Relaxed surfaces of Zr3Ru2Ag2 (I4/mmm)

Miller indices refer to the conventional cell with roughly a = 3.3 Å, c = 23.9 Å. A slab's termination, or an adsorbate's site, needn't be the most stable one. Unless it was free, the lattice is the bulk crystal's, which may come from another functional.

A (001) slab (2 Ag, 2 Ru and 3 Zr atoms), relaxed in RPBE:
7
Lattice="3.2222 0 0 0 3.2222 0 0 0 25.9655" pbc="T T F"
Ag 0 0 7.515
Zr 1.611 1.611 9.624
Ru 0 0 11.302
Zr 1.611 1.611 12.983
Ru 0 0 14.663
Zr 1.611 1.611 16.342
Ag 0 0 18.451

A (001) slab with H added as an adsorbate (8 Ag, 1 H, 8 Ru and 12 Zr atoms), relaxed in RPBE with the first 16 atoms held:
29
Lattice="6.4444 0 0 0 6.4444 0 0 0 25.9655" pbc="T T F"
Ag 0 0 6.265
Ag 3.222 0 6.265
Ag 0 3.222 6.265
Ag 3.222 3.222 6.265
Zr 1.611 1.611 8.374
Zr 4.833 1.611 8.374
Zr 1.611 4.833 8.374
Zr 4.833 4.833 8.374
Ru 0 0 10.052
Ru 3.222 0 10.052
Ru 0 3.222 10.052
Ru 3.222 3.222 10.052
Zr 1.611 1.611 11.733
Zr 4.833 1.611 11.733
Zr 1.611 4.833 11.733
Zr 4.833 4.833 11.733
Ru 0.002 0 13.416
Ru 3.221 0 13.416
Ru 0.004 3.222 13.406
Ru 3.218 3.222 13.406
Zr 4.833 1.624 15.044
Zr 4.833 4.821 15.044
Zr 1.611 1.573 15.135
Zr 1.611 4.872 15.135
H 1.611 0 16.555
Ag 3.273 3.222 17.183
Ag 6.394 3.222 17.183
Ag 3.454 0 17.258
Ag 6.213 0 17.258

A (001) slab with H added as an adsorbate (8 Ag, 1 H, 8 Ru and 12 Zr atoms), relaxed in RPBE with the first 16 atoms held:
29
Lattice="6.4444 0 0 0 6.4444 0 0 0 25.9655" pbc="T T F"
Ag 0 0 6.265
Ag 3.222 0 6.265
Ag 0 3.222 6.265
Ag 3.222 3.222 6.265
Zr 1.611 1.611 8.374
Zr 4.833 1.611 8.374
Zr 1.611 4.833 8.374
Zr 4.833 4.833 8.374
Ru 0 0 10.052
Ru 3.222 0 10.052
Ru 0 3.222 10.052
Ru 3.222 3.222 10.052
Zr 1.611 1.611 11.733
Zr 4.833 1.611 11.733
Zr 1.611 4.833 11.733
Zr 4.833 4.833 11.733
Ru 0.002 0.002 13.427
Ru 3.221 0.002 13.413
Ru 0.002 3.221 13.413
Ru 3.222 3.222 13.403
Zr 4.812 1.628 15.043
Zr 1.628 4.812 15.043
Zr 4.837 4.837 15.107
Zr 1.604 1.604 15.177
Ag 3.29 3.29 17.191
Ag 6.439 3.301 17.179
Ag 3.301 6.439 17.179
Ag 6.397 6.397 17.168
H 1.341 1.341 17.317

A (001) slab with H added as an adsorbate (8 Ag, 1 H, 8 Ru and 12 Zr atoms), relaxed in RPBE with the first 16 atoms held:
29
Lattice="6.4444 0 0 0 6.4444 0 0 0 25.9655" pbc="T T F"
Ag 0 0 6.265
Ag 3.222 0 6.265
Ag 0 3.222 6.265
Ag 3.222 3.222 6.265
Zr 1.611 1.611 8.374
Zr 4.833 1.611 8.374
Zr 1.611 4.833 8.374
Zr 4.833 4.833 8.374
Ru 0 0 10.052
Ru 3.222 0 10.052
Ru 0 3.222 10.052
Ru 3.222 3.222 10.052
Zr 1.611 1.611 11.733
Zr 4.833 1.611 11.733
Zr 1.611 4.833 11.733
Zr 4.833 4.833 11.733
Ru 0 0 13.411
Ru 3.222 0 13.411
Ru 0 3.222 13.411
Ru 3.222 3.222 13.411
Zr 4.833 1.611 15.041
Zr 1.611 4.833 15.041
Zr 4.833 4.833 15.124
Zr 1.611 1.611 15.171
Ag 3.254 3.254 17.176
Ag 6.413 3.254 17.176
Ag 3.254 6.413 17.176
Ag 6.413 6.413 17.176
H 1.611 1.611 17.328

A (001) slab with CO added as an adsorbate (8 Ag, 1 C, 1 O, 8 Ru and 12 Zr atoms), relaxed in RPBE with the first 16 atoms held:
30
Lattice="6.4444 0 0 0 6.4444 0 0 0 25.9655" pbc="T T F"
Ag 0 0 6.265
Ag 3.222 0 6.265
Ag 0 3.222 6.265
Ag 3.222 3.222 6.265
Zr 1.611 1.611 8.374
Zr 4.833 1.611 8.374
Zr 1.611 4.833 8.374
Zr 4.833 4.833 8.374
Ru 0 0 10.052
Ru 3.222 0 10.052
Ru 0 3.222 10.052
Ru 3.222 3.222 10.052
Zr 1.611 1.611 11.733
Zr 4.833 1.611 11.733
Zr 1.611 4.833 11.733
Zr 4.833 4.833 11.733
Ru 0.008 0.011 13.409
Ru 3.214 0.011 13.409
Ru 0.008 3.218 13.409
Ru 3.214 3.218 13.409
Zr 4.833 1.621 15.035
Zr 1.611 4.84 15.035
Zr 4.833 4.842 15.015
Zr 1.611 1.617 15.401
Ag 3.374 3.385 17.158
Ag 6.292 3.385 17.158
Ag 3.376 6.302 17.158
Ag 6.29 6.302 17.158
C 1.611 1.617 17.758
O 1.611 1.618 18.958

A (001) slab with CO added as an adsorbate (8 Ag, 1 C, 1 O, 8 Ru and 12 Zr atoms), relaxed in RPBE with the first 16 atoms held:
30
Lattice="6.4444 0 0 0 6.4444 0 0 0 25.9655" pbc="T T F"
Ag 0 0 6.265
Ag 3.222 0 6.265
Ag 0 3.222 6.265
Ag 3.222 3.222 6.265
Zr 1.611 1.611 8.374
Zr 4.833 1.611 8.374
Zr 1.611 4.833 8.374
Zr 4.833 4.833 8.374
Ru 0 0 10.052
Ru 3.222 0 10.052
Ru 0 3.222 10.052
Ru 3.222 3.222 10.052
Zr 1.611 1.611 11.733
Zr 4.833 1.611 11.733
Zr 1.611 4.833 11.733
Zr 4.833 4.833 11.733
Ru 0 0 13.405
Ru 3.221 3.221 13.417
Ru 6.443 3.223 13.417
Ru 3.223 6.443 13.417
Zr 1.583 1.583 15.086
Zr 4.823 1.616 15.091
Zr 1.616 4.823 15.091
Zr 4.862 4.862 15.098
Ag 3.215 3.215 17.182
Ag 6.443 3.219 17.18
Ag 3.219 6.443 17.18
Ag 6.414 6.414 17.344
C 6.287 6.287 19.695
O 5.79 5.79 20.602
